Relaxed structures from a DFT study of MoO2(NH)Cl2 adsorbed on Mo/N-terminated β-Mo2N(001)

They can include metastable forms and reference structures, such as a clean host or a free molecule. Learned potentials proposed many of the starting structures, and made any amorphous part.

A slab (Cl2HMo73N37O2), relaxed in rev-vdW-DF2 with the first 72 atoms held:
115
Lattice="12.0037 0 0 -3.0009 9.0027 0 0 0 27.5" pbc="T T F"
Mo 1.511 1.5 6
Mo 7.512 1.5 6
Mo -1.49 4.501 6
Mo 4.511 4.501 6
Mo 1.51 7.502 6
Mo 7.512 7.502 6
N 0.01 0 6.094
N 6.012 0 6.094
N 3.011 3.001 6.094
N 9.013 3.001 6.094
N 0.01 6.002 6.094
N 6.012 6.002 6.094
Mo 4.511 1.5 6.189
Mo 10.513 1.5 6.189
Mo 1.511 4.501 6.189
Mo 7.512 4.501 6.189
Mo -1.49 7.502 6.189
Mo 4.511 7.502 6.189
Mo 3.011 0 7.997
Mo 9.013 0 7.997
Mo 0.01 3.001 7.997
Mo 6.012 3.001 7.997
Mo 3.011 6.002 7.997
Mo 9.013 6.002 7.997
N 1.511 1.5 8.091
N 7.512 1.5 8.091
N -1.49 4.501 8.091
N 4.511 4.501 8.091
N 1.51 7.502 8.091
N 7.512 7.502 8.091
Mo 0.01 0 8.185
Mo 6.012 0 8.185
Mo 3.011 3.001 8.185
Mo 9.013 3.001 8.185
Mo 0.01 6.002 8.185
Mo 6.012 6.002 8.185
Mo 4.511 1.5 9.993
Mo 10.513 1.5 9.993
Mo 1.511 4.501 9.993
Mo 7.512 4.501 9.993
Mo -1.49 7.502 9.993
Mo 4.511 7.502 9.993
N 3.011 0 10.088
N 9.013 0 10.088
N 0.01 3.001 10.088
N 6.012 3.001 10.088
N 3.011 6.002 10.088
N 9.013 6.002 10.088
Mo 1.511 1.5 10.182
Mo 7.512 1.5 10.182
Mo -1.49 4.501 10.182
Mo 4.511 4.501 10.182
Mo 1.51 7.502 10.182
Mo 7.512 7.502 10.182
Mo 0.01 0 11.99
Mo 6.012 0 11.99
Mo 3.011 3.001 11.99
Mo 9.013 3.001 11.99
Mo 0.01 6.002 11.99
Mo 6.012 6.002 11.99
N 4.511 1.5 12.084
N 10.513 1.5 12.084
N 1.511 4.501 12.084
N 7.512 4.501 12.084
N -1.49 7.502 12.084
N 4.511 7.502 12.084
Mo 3.011 0 12.178
Mo 9.013 0 12.178
Mo 0.01 3.001 12.178
Mo 6.012 3.001 12.178
Mo 3.011 6.002 12.178
Mo 9.013 6.002 12.178
N 0.02 0.001 14.047
N 9.017 3 14.026
N 0.017 6.004 14.048
N 6.011 6.007 14.026
N 6.002 0.002 14.051
Mo 7.512 1.518 14.115
N 3.01 2.996 14.052
Mo -1.491 4.494 14.093
Mo 4.531 4.506 14.119
Mo 7.504 7.505 14.089
Mo 1.516 1.492 14.164
Mo -1.461 7.527 14.247
Mo 1.508 7.506 14.164
Mo 4.497 1.489 14.257
Mo 10.484 1.502 14.272
Mo 1.509 4.493 14.258
Mo 7.507 4.496 14.251
Mo 4.535 7.5 14.275
Mo 0.027 0.031 16.038
Mo 9.014 0.008 15.956
Mo 0.026 3.005 15.962
Mo 2.973 2.994 16.046
Mo 0.045 6.021 16.043
Mo 2.996 5.989 15.96
Mo 0.007 8.993 15.964
Mo 3.006 8.97 16.041
Mo 5.999 2.996 16.06
N 7.501 1.463 16.22
Mo 8.944 3.044 16.161
N -1.418 4.475 16.197
N 4.457 4.509 16.22
Mo 6.065 5.929 16.161
Mo 9.028 6.015 16.162
N 7.497 7.565 16.199
N 1.527 1.485 16.357
N 1.51 7.511 16.355
O 8.807 3.183 18.074
O 6.194 5.808 18.079
N 9.065 6.044 18.126
Mo 7.706 4.702 18.331
Cl 5.819 2.821 18.491
H 9.591 6.549 18.846
Cl 7.918 4.912 20.635

A slab (Cl2HMo73N37O2), relaxed in rev-vdW-DF2 with the first 72 atoms held:
115
Lattice="12.0037 0 0 -3.0009 9.0027 0 0 0 27.5" pbc="T T F"
Mo 1.511 1.5 6
Mo 7.512 1.5 6
Mo -1.49 4.501 6
Mo 4.511 4.501 6
Mo 1.51 7.502 6
Mo 7.512 7.502 6
N 0.01 0 6.094
N 6.012 0 6.094
N 3.011 3.001 6.094
N 9.013 3.001 6.094
N 0.01 6.002 6.094
N 6.012 6.002 6.094
Mo 4.511 1.5 6.189
Mo 10.513 1.5 6.189
Mo 1.511 4.501 6.189
Mo 7.512 4.501 6.189
Mo -1.49 7.502 6.189
Mo 4.511 7.502 6.189
Mo 3.011 0 7.997
Mo 9.013 0 7.997
Mo 0.01 3.001 7.997
Mo 6.012 3.001 7.997
Mo 3.011 6.002 7.997
Mo 9.013 6.002 7.997
N 1.511 1.5 8.091
N 7.512 1.5 8.091
N -1.49 4.501 8.091
N 4.511 4.501 8.091
N 1.51 7.502 8.091
N 7.512 7.502 8.091
Mo 0.01 0 8.185
Mo 6.012 0 8.185
Mo 3.011 3.001 8.185
Mo 9.013 3.001 8.185
Mo 0.01 6.002 8.185
Mo 6.012 6.002 8.185
Mo 4.511 1.5 9.993
Mo 10.513 1.5 9.993
Mo 1.511 4.501 9.993
Mo 7.512 4.501 9.993
Mo -1.49 7.502 9.993
Mo 4.511 7.502 9.993
N 3.011 0 10.088
N 9.013 0 10.088
N 0.01 3.001 10.088
N 6.012 3.001 10.088
N 3.011 6.002 10.088
N 9.013 6.002 10.088
Mo 1.511 1.5 10.182
Mo 7.512 1.5 10.182
Mo -1.49 4.501 10.182
Mo 4.511 4.501 10.182
Mo 1.51 7.502 10.182
Mo 7.512 7.502 10.182
Mo 0.01 0 11.99
Mo 6.012 0 11.99
Mo 3.011 3.001 11.99
Mo 9.013 3.001 11.99
Mo 0.01 6.002 11.99
Mo 6.012 6.002 11.99
N 4.511 1.5 12.084
N 10.513 1.5 12.084
N 1.511 4.501 12.084
N 7.512 4.501 12.084
N -1.49 7.502 12.084
N 4.511 7.502 12.084
Mo 3.011 0 12.178
Mo 9.013 0 12.178
Mo 0.01 3.001 12.178
Mo 6.012 3.001 12.178
Mo 3.011 6.002 12.178
Mo 9.013 6.002 12.178
N 3.006 3.005 14.038
N -0.01 6.014 14.05
N 6.031 5.994 14.044
N -3 8.999 14.046
N 3.016 8.995 14.026
Mo 1.516 1.502 14.077
Mo 7.497 1.487 14.112
N 9.014 3.002 14.055
Mo 4.51 4.493 14.079
Mo 1.519 7.521 14.108
Mo 4.501 1.511 14.238
Mo -1.499 4.507 14.165
Mo 7.517 7.498 14.163
Mo 10.502 1.492 14.264
Mo 1.52 4.53 14.257
Mo 7.534 4.512 14.264
Mo -1.512 7.49 14.264
Mo 4.51 7.484 14.259
Mo 3.012 5.999 15.95
Mo -0.002 3.003 15.955
Mo 9.057 3.004 16.048
Mo 0.017 5.959 16.038
Mo 6.021 6.037 16.036
Mo 9.016 5.999 15.968
Mo 6.025 8.999 15.966
Mo 8.97 8.994 16.043
Mo 5.98 0.025 16.116
Mo 3.069 0.062 16.135
Mo 5.957 2.929 16.139
N 1.438 1.508 16.186
N 7.581 1.479 16.212
Mo 3.038 2.975 16.199
N 4.523 4.557 16.197
N 1.513 7.448 16.214
N -1.495 4.512 16.361
N 7.524 7.486 16.357
O 3.175 0.106 18.045
O 5.907 2.813 18.047
N 3.011 3.007 18.146
Mo 4.366 1.636 18.179
Cl 3.201 8.796 18.51
H 2.578 3.479 18.946
Cl 4.213 1.786 20.524

A slab (Cl2HMo73N37O2), relaxed in rev-vdW-DF2 with the first 72 atoms held:
115
Lattice="12.0037 0 0 -3.0009 9.0027 0 0 0 27.5" pbc="T T F"
Mo 1.511 1.5 6
Mo 7.512 1.5 6
Mo -1.49 4.501 6
Mo 4.511 4.501 6
Mo 1.51 7.502 6
Mo 7.512 7.502 6
N 0.01 0 6.094
N 6.012 0 6.094
N 3.011 3.001 6.094
N 9.013 3.001 6.094
N 0.01 6.002 6.094
N 6.012 6.002 6.094
Mo 4.511 1.5 6.189
Mo 10.513 1.5 6.189
Mo 1.511 4.501 6.189
Mo 7.512 4.501 6.189
Mo -1.49 7.502 6.189
Mo 4.511 7.502 6.189
Mo 3.011 0 7.997
Mo 9.013 0 7.997
Mo 0.01 3.001 7.997
Mo 6.012 3.001 7.997
Mo 3.011 6.002 7.997
Mo 9.013 6.002 7.997
N 1.511 1.5 8.091
N 7.512 1.5 8.091
N -1.49 4.501 8.091
N 4.511 4.501 8.091
N 1.51 7.502 8.091
N 7.512 7.502 8.091
Mo 0.01 0 8.185
Mo 6.012 0 8.185
Mo 3.011 3.001 8.185
Mo 9.013 3.001 8.185
Mo 0.01 6.002 8.185
Mo 6.012 6.002 8.185
Mo 4.511 1.5 9.993
Mo 10.513 1.5 9.993
Mo 1.511 4.501 9.993
Mo 7.512 4.501 9.993
Mo -1.49 7.502 9.993
Mo 4.511 7.502 9.993
N 3.011 0 10.088
N 9.013 0 10.088
N 0.01 3.001 10.088
N 6.012 3.001 10.088
N 3.011 6.002 10.088
N 9.013 6.002 10.088
Mo 1.511 1.5 10.182
Mo 7.512 1.5 10.182
Mo -1.49 4.501 10.182
Mo 4.511 4.501 10.182
Mo 1.51 7.502 10.182
Mo 7.512 7.502 10.182
Mo 0.01 0 11.99
Mo 6.012 0 11.99
Mo 3.011 3.001 11.99
Mo 9.013 3.001 11.99
Mo 0.01 6.002 11.99
Mo 6.012 6.002 11.99
N 4.511 1.5 12.084
N 10.513 1.5 12.084
N 1.511 4.501 12.084
N 7.512 4.501 12.084
N -1.49 7.502 12.084
N 4.511 7.502 12.084
Mo 3.011 0 12.178
Mo 9.013 0 12.178
Mo 0.01 3.001 12.178
Mo 6.012 3.001 12.178
Mo 3.011 6.002 12.178
Mo 9.013 6.002 12.178
N 0.014 6.01 14.024
N 3.012 8.999 14.035
Mo 1.501 1.515 14.137
N 3.007 3.002 14.05
N 9.018 3.003 14.063
Mo 4.514 4.491 14.141
N 6.015 6.001 14.059
Mo 1.507 7.503 14.117
N -2.99 8.998 14.06
Mo 7.498 1.481 14.154
Mo -1.473 4.526 14.151
Mo 7.513 7.499 14.171
Mo 4.545 1.511 14.269
Mo 10.518 1.504 14.26
Mo 1.495 4.505 14.281
Mo 7.509 4.497 14.265
Mo -1.508 7.47 14.264
Mo 4.502 7.505 14.271
Mo 2.999 0.018 16.026
Mo 9.037 0.005 15.961
Mo -0.005 2.978 15.968
Mo 3.013 2.984 16.038
Mo 6.026 3.019 15.968
Mo 9.014 2.993 16.05
Mo 3.036 5.999 15.999
Mo 8.982 5.996 15.969
Mo 8.996 8.99 16.049
Mo 6.08 0.073 16.149
Mo -0.058 5.939 16.099
Mo 6.013 6.016 16.05
N 1.507 7.478 16.203
N 1.465 1.527 16.29
N 7.562 1.526 16.314
N 4.537 4.469 16.276
N 10.464 4.473 16.299
N 7.508 7.499 16.356
N 3.131 0.046 18.041
O 5.882 0.014 18.084
Cl 3.17 6.056 18.501
H 2.421 0.51 18.619
Cl -0.091 6.027 18.582
Mo 1.516 7.949 18.787
O 1.452 8.187 20.445

A slab (Cl2HMo73N37O2), relaxed in rev-vdW-DF2 with the first 72 atoms held:
115
Lattice="12.0037 0 0 -3.0009 9.0027 0 0 0 27.5" pbc="T T F"
Mo 1.511 1.5 6
Mo 7.512 1.5 6
Mo -1.49 4.501 6
Mo 4.511 4.501 6
Mo 1.51 7.502 6
Mo 7.512 7.502 6
N 0.01 0 6.094
N 6.012 0 6.094
N 3.011 3.001 6.094
N 9.013 3.001 6.094
N 0.01 6.002 6.094
N 6.012 6.002 6.094
Mo 4.511 1.5 6.189
Mo 10.513 1.5 6.189
Mo 1.511 4.501 6.189
Mo 7.512 4.501 6.189
Mo -1.49 7.502 6.189
Mo 4.511 7.502 6.189
Mo 3.011 0 7.997
Mo 9.013 0 7.997
Mo 0.01 3.001 7.997
Mo 6.012 3.001 7.997
Mo 3.011 6.002 7.997
Mo 9.013 6.002 7.997
N 1.511 1.5 8.091
N 7.512 1.5 8.091
N -1.49 4.501 8.091
N 4.511 4.501 8.091
N 1.51 7.502 8.091
N 7.512 7.502 8.091
Mo 0.01 0 8.185
Mo 6.012 0 8.185
Mo 3.011 3.001 8.185
Mo 9.013 3.001 8.185
Mo 0.01 6.002 8.185
Mo 6.012 6.002 8.185
Mo 4.511 1.5 9.993
Mo 10.513 1.5 9.993
Mo 1.511 4.501 9.993
Mo 7.512 4.501 9.993
Mo -1.49 7.502 9.993
Mo 4.511 7.502 9.993
N 3.011 0 10.088
N 9.013 0 10.088
N 0.01 3.001 10.088
N 6.012 3.001 10.088
N 3.011 6.002 10.088
N 9.013 6.002 10.088
Mo 1.511 1.5 10.182
Mo 7.512 1.5 10.182
Mo -1.49 4.501 10.182
Mo 4.511 4.501 10.182
Mo 1.51 7.502 10.182
Mo 7.512 7.502 10.182
Mo 0.01 0 11.99
Mo 6.012 0 11.99
Mo 3.011 3.001 11.99
Mo 9.013 3.001 11.99
Mo 0.01 6.002 11.99
Mo 6.012 6.002 11.99
N 4.511 1.5 12.084
N 10.513 1.5 12.084
N 1.511 4.501 12.084
N 7.512 4.501 12.084
N -1.49 7.502 12.084
N 4.511 7.502 12.084
Mo 3.011 0 12.178
Mo 9.013 0 12.178
Mo 0.01 3.001 12.178
Mo 6.012 3.001 12.178
Mo 3.011 6.002 12.178
Mo 9.013 6.002 12.178
N 0.01 6.002 14.023
N -2.988 9.001 14.026
N 6.018 0.001 14.054
Mo 1.498 1.492 14.123
N 3.015 2.998 14.056
N 9.009 3.001 14.053
Mo -1.483 4.517 14.123
N 6.012 5.998 14.059
Mo 1.499 7.494 14.124
Mo 7.535 7.513 14.136
Mo 7.517 1.499 14.159
Mo 4.511 4.498 14.162
Mo 4.517 1.505 14.262
Mo 10.521 1.501 14.276
Mo 1.485 4.502 14.27
Mo 7.509 4.505 14.264
Mo -1.489 7.497 14.276
Mo 4.512 7.5 14.26
Mo 6.038 0.015 16.047
Mo 0.002 2.995 15.963
Mo 6.005 2.994 15.957
Mo 8.993 2.973 16.042
Mo 3.025 3.051 16.043
Mo 3.027 6.008 15.961
Mo 8.999 5.986 16.031
Mo 5.995 8.988 15.967
Mo 3.011 0.01 16.06
Mo -0.003 6.022 16.141
Mo 5.975 5.993 16.051
Mo -2.989 8.998 16.115
N 1.508 1.547 16.227
N 10.507 4.467 16.224
N 1.568 7.487 16.229
N 7.473 7.508 16.236
N 7.506 1.507 16.348
N 4.524 4.495 16.359
O -0.125 6.099 18.124
N -0.038 8.965 18.126
Cl 8.872 5.842 18.504
Cl 11.897 0.141 18.58
H 3.226 0.752 18.727
Mo -1.13 7.54 18.679
O -1.102 7.605 20.374

A slab (Cl2HMo73N37O2), relaxed in rev-vdW-DF2 with the first 72 atoms held:
115
Lattice="12.0037 0 0 -3.0009 9.0027 0 0 0 27.5" pbc="T T F"
Mo 1.511 1.5 6
Mo 7.512 1.5 6
Mo -1.49 4.501 6
Mo 4.511 4.501 6
Mo 1.51 7.502 6
Mo 7.512 7.502 6
N 0.01 0 6.094
N 6.012 0 6.094
N 3.011 3.001 6.094
N 9.013 3.001 6.094
N 0.01 6.002 6.094
N 6.012 6.002 6.094
Mo 4.511 1.5 6.189
Mo 10.513 1.5 6.189
Mo 1.511 4.501 6.189
Mo 7.512 4.501 6.189
Mo -1.49 7.502 6.189
Mo 4.511 7.502 6.189
Mo 3.011 0 7.997
Mo 9.013 0 7.997
Mo 0.01 3.001 7.997
Mo 6.012 3.001 7.997
Mo 3.011 6.002 7.997
Mo 9.013 6.002 7.997
N 1.511 1.5 8.091
N 7.512 1.5 8.091
N -1.49 4.501 8.091
N 4.511 4.501 8.091
N 1.51 7.502 8.091
N 7.512 7.502 8.091
Mo 0.01 0 8.185
Mo 6.012 0 8.185
Mo 3.011 3.001 8.185
Mo 9.013 3.001 8.185
Mo 0.01 6.002 8.185
Mo 6.012 6.002 8.185
Mo 4.511 1.5 9.993
Mo 10.513 1.5 9.993
Mo 1.511 4.501 9.993
Mo 7.512 4.501 9.993
Mo -1.49 7.502 9.993
Mo 4.511 7.502 9.993
N 3.011 0 10.088
N 9.013 0 10.088
N 0.01 3.001 10.088
N 6.012 3.001 10.088
N 3.011 6.002 10.088
N 9.013 6.002 10.088
Mo 1.511 1.5 10.182
Mo 7.512 1.5 10.182
Mo -1.49 4.501 10.182
Mo 4.511 4.501 10.182
Mo 1.51 7.502 10.182
Mo 7.512 7.502 10.182
Mo 0.01 0 11.99
Mo 6.012 0 11.99
Mo 3.011 3.001 11.99
Mo 9.013 3.001 11.99
Mo 0.01 6.002 11.99
Mo 6.012 6.002 11.99
N 4.511 1.5 12.084
N 10.513 1.5 12.084
N 1.511 4.501 12.084
N 7.512 4.501 12.084
N -1.49 7.502 12.084
N 4.511 7.502 12.084
Mo 3.011 0 12.178
Mo 9.013 0 12.178
Mo 0.01 3.001 12.178
Mo 6.012 3.001 12.178
Mo 3.011 6.002 12.178
Mo 9.013 6.002 12.178
N 3.008 3.004 14.025
N 0.011 6.004 14.024
N 0.005 0.002 14.058
N 6.015 0.003 14.053
Mo 1.516 1.522 14.13
N 9.011 2.998 14.053
Mo -1.471 4.51 14.126
Mo 4.501 4.485 14.129
N 6.013 6.002 14.057
Mo 1.501 7.495 14.123
Mo 7.511 1.499 14.159
Mo 7.516 7.503 14.162
Mo 4.496 1.495 14.274
Mo 10.514 1.501 14.264
Mo 1.504 4.503 14.275
Mo 7.51 4.492 14.257
Mo -1.472 7.5 14.274
Mo 4.521 7.505 14.261
Mo 3.009 0.007 15.964
Mo 6.029 0.022 16.043
Mo -0.009 2.993 16.031
Mo 6.023 3.003 15.969
Mo 8.984 2.983 16.046
Mo 6.06 6.016 16.048
Mo 8.994 5.986 15.96
Mo 6.008 8.992 15.958
Mo 9.004 8.964 16.047
Mo 3.01 3.009 16.114
Mo 0.024 5.981 16.143
Mo 3.021 6.001 16.063
N 1.502 1.476 16.229
N 4.569 4.49 16.232
N 10.464 4.505 16.227
N 1.501 7.55 16.229
N 7.522 1.488 16.348
N 7.512 7.51 16.357
O 0.11 5.865 18.125
N 2.975 5.948 18.129
Cl -0.163 2.857 18.5
Cl 3.146 2.868 18.577
Mo 1.548 4.853 18.673
H 3.764 6.209 18.731
O 1.613 4.868 20.369
